Relaxed structures: Al0.1875Ga0.8125N/Al0.4375Ga0.5625N on Al0.1875Ga0.8125N(0001)

Each layer is strained to the substrate's lattice, and an alloy is one quasirandom cell.

Bulk Al0.4375Ga0.5625N, strained in its (0001) plane (7 Al, 9 Ga and 16 N atoms), relaxed in r2SCAN+rVV10:
32
Lattice="6.334 0 0 -3.167 5.4854 0 0 0 10.1613" pbc="T T T"
N 3.207 3.677 0.613
N 1.55 0.893 0.691
N 4.784 0.936 0.675
N -0.037 3.638 0.702
Al 0.005 1.829 1.278
Ga 3.165 1.837 1.271
Al -1.589 4.57 1.277
Ga 1.593 4.566 1.269
N 0.035 1.845 3.176
N 3.132 1.852 3.218
N 1.59 4.532 3.223
N -1.589 4.571 3.187
Al 1.582 0.911 3.783
Ga 4.752 0.918 3.8
Al -0.005 3.656 3.769
Al 3.173 3.657 3.797
N 1.619 0.931 5.683
N 3.169 3.617 5.689
N -0.002 3.659 5.661
N 4.715 0.933 5.75
Ga 0.008 1.832 6.319
Al 3.159 1.834 6.326
Ga -1.584 4.571 6.32
Ga 1.584 4.561 6.33
N 3.16 1.869 8.233
N 0.004 1.832 8.263
N 1.613 4.547 8.291
N -1.617 4.552 8.275
Ga 1.586 0.913 8.892
Ga 4.744 0.919 8.878
Ga -0.006 3.658 8.904
Al 3.17 3.652 8.879

A superlattice of the two layers (18 Al, 30 Ga and 48 N atoms), relaxed in r2SCAN:
96
Lattice="6.334 0 0 -3.167 5.4854 0 0 0 30.6813" pbc="T T T"
N 1.584 0.952 0.639
N -0.003 3.617 0.618
N 3.171 3.617 0.622
N 4.751 0.954 0.704
Al 0.007 1.831 1.253
Al 3.16 1.833 1.26
Ga -1.584 4.57 1.261
Ga 1.585 4.561 1.265
N 0.004 1.831 3.145
N 3.163 1.871 3.164
N 1.618 4.548 3.222
N -1.618 4.551 3.219
Ga 1.584 0.92 3.816
Ga 4.75 0.921 3.806
Al 3.167 3.65 3.82
Ga 0 3.651 3.826
N 3.167 3.653 5.722
N 1.583 0.916 5.772
N 4.751 0.916 5.766
N -0.001 3.653 5.782
Ga -0.001 1.825 6.419
Ga 3.168 1.832 6.404
Ga -1.591 4.569 6.405
Ga 1.59 4.57 6.402
N -0.001 1.824 8.375
N 3.167 1.827 8.363
N -1.587 4.573 8.37
N 1.586 4.574 8.368
Ga 1.586 0.916 9.02
Ga 4.747 0.915 9.022
Ga 0 3.657 9.007
Ga 3.166 3.653 9.011
N 1.586 0.953 10.992
N 4.746 0.952 10.996
N 0 3.618 10.969
N 3.165 3.614 10.968
Al 0 1.826 11.574
Al 3.165 1.828 11.591
Ga -1.585 4.569 11.588
Ga 1.584 4.568 11.596
N 0.001 1.828 13.468
N 3.164 1.867 13.498
N -1.617 4.551 13.544
N 1.615 4.548 13.558
Ga 1.58 0.917 14.148
Ga 4.753 0.921 14.143
Al 3.171 3.651 14.145
Ga -0.005 3.647 14.159
N 3.207 3.675 16.042
N 1.547 0.894 16.114
N 4.788 0.937 16.102
N -0.036 3.633 16.124
Al 0.006 1.829 16.714
Ga 3.164 1.835 16.701
Al -1.589 4.569 16.703
Ga 1.592 4.565 16.699
N 0.036 1.846 18.612
N -1.588 4.571 18.617
N 3.132 1.852 18.651
N 1.59 4.531 18.656
Al 1.583 0.911 19.222
Ga 4.752 0.918 19.238
Al -0.005 3.656 19.209
Al 3.174 3.658 19.233
N 1.62 0.932 21.124
N 3.17 3.617 21.127
N -0.002 3.659 21.102
N 4.715 0.933 21.191
Ga 0.008 1.833 21.764
Al 3.159 1.835 21.77
Ga -1.585 4.571 21.765
Ga 1.585 4.561 21.775
N 0.004 1.833 23.711
N 3.16 1.872 23.681
N 1.615 4.548 23.739
N -1.617 4.553 23.723
Ga 1.587 0.915 24.343
Ga 4.744 0.921 24.332
Al 3.17 3.654 24.333
Ga -0.006 3.66 24.355
N 3.207 3.678 26.233
N 1.551 0.894 26.307
N 4.785 0.938 26.292
N -0.037 3.64 26.317
Al 0.005 1.831 26.898
Ga 3.165 1.837 26.894
Al -1.587 4.572 26.898
Ga 1.592 4.568 26.892
N 0.037 1.848 28.794
N 3.133 1.851 28.844
N 1.588 4.534 28.849
N -1.586 4.574 28.812
Al 1.58 0.914 29.414
Ga 4.756 0.921 29.432
Al -0.005 3.654 29.403
Al 3.174 3.659 29.418

A superlattice of the two layers (15 Al, 33 Ga and 48 N atoms), relaxed in r2SCAN:
96
Lattice="6.334 0 0 -3.167 5.4854 0 0 0 30.6813" pbc="T T T"
N 0.003 1.832 0.643
N 3.163 1.873 0.603
N 1.617 4.55 0.66
N -1.618 4.553 0.658
Ga 1.591 0.919 1.265
Ga 4.742 0.919 1.256
Ga -0.001 3.661 1.275
Al 3.167 3.652 1.259
N 1.586 0.915 3.214
N 4.747 0.916 3.209
N -0.001 3.659 3.224
N 3.167 3.655 3.159
Ga -0.001 1.827 3.848
Ga 3.167 1.835 3.843
Ga -1.592 4.57 3.844
Ga 1.591 4.57 3.841
N -0.001 1.826 5.801
N 3.167 1.829 5.795
N -1.587 4.573 5.803
N 1.586 4.574 5.801
Ga 1.584 0.918 6.447
Ga 4.748 0.917 6.447
Ga 0 3.656 6.436
Ga 3.166 3.654 6.441
N 1.585 0.953 8.414
N 4.747 0.953 8.415
N 0 3.618 8.393
N 3.166 3.614 8.389
Al -0.001 1.826 8.996
Al 3.166 1.828 9.007
Ga -1.587 4.569 9.007
Ga 1.585 4.57 9.01
N -0.001 1.827 10.886
N 3.166 1.868 10.907
N -1.619 4.55 10.96
N 1.617 4.55 10.964
Ga 1.583 0.918 11.551
Ga 4.749 0.92 11.555
Ga -0.002 3.65 11.562
Al 3.167 3.649 11.557
N 1.583 0.912 13.504
N 4.751 0.915 13.513
N -0.002 3.653 13.514
N 3.169 3.653 13.453
Ga 3.164 1.835 14.136
Ga -1.592 4.567 14.145
Ga 1.591 4.564 14.134
Ga 0.003 1.826 14.154
N 0.035 1.844 16.11
N 3.131 1.85 16.091
N 1.588 4.529 16.097
N -1.588 4.57 16.117
Al 1.588 0.913 16.688
Ga 4.745 0.913 16.694
Al -0.001 3.658 16.677
Al 3.168 3.653 16.688
N 1.623 0.932 18.584
N 4.713 0.931 18.645
N 3.167 3.614 18.58
N 0.001 3.66 18.563
Ga 0.008 1.831 19.215
Al 3.16 1.834 19.228
Ga -1.585 4.57 19.216
Ga 1.587 4.561 19.231
N 3.161 1.87 21.132
N 0.004 1.832 21.158
N 1.615 4.548 21.189
N -1.617 4.552 21.17
Ga 1.587 0.913 21.789
Ga 4.746 0.92 21.779
Ga -0.006 3.658 21.801
Al 3.171 3.653 21.779
N 1.551 0.893 23.749
N 4.785 0.937 23.735
N 3.208 3.677 23.673
N -0.036 3.638 23.76
Al 0.006 1.83 24.34
Ga 3.165 1.837 24.332
Al -1.588 4.57 24.338
Ga 1.593 4.566 24.331
N 0.037 1.847 26.235
N -1.588 4.572 26.244
N 3.133 1.853 26.276
N 1.59 4.532 26.281
Al 1.583 0.912 26.845
Al -0.005 3.656 26.833
Ga 4.753 0.919 26.859
Al 3.175 3.658 26.856
N 1.62 0.931 28.742
N 3.171 3.618 28.743
N -0.002 3.66 28.721
N 4.716 0.934 28.805
Ga 0.008 1.832 29.381
Al 3.16 1.836 29.382
Ga -1.585 4.571 29.383
Ga 1.587 4.562 29.387
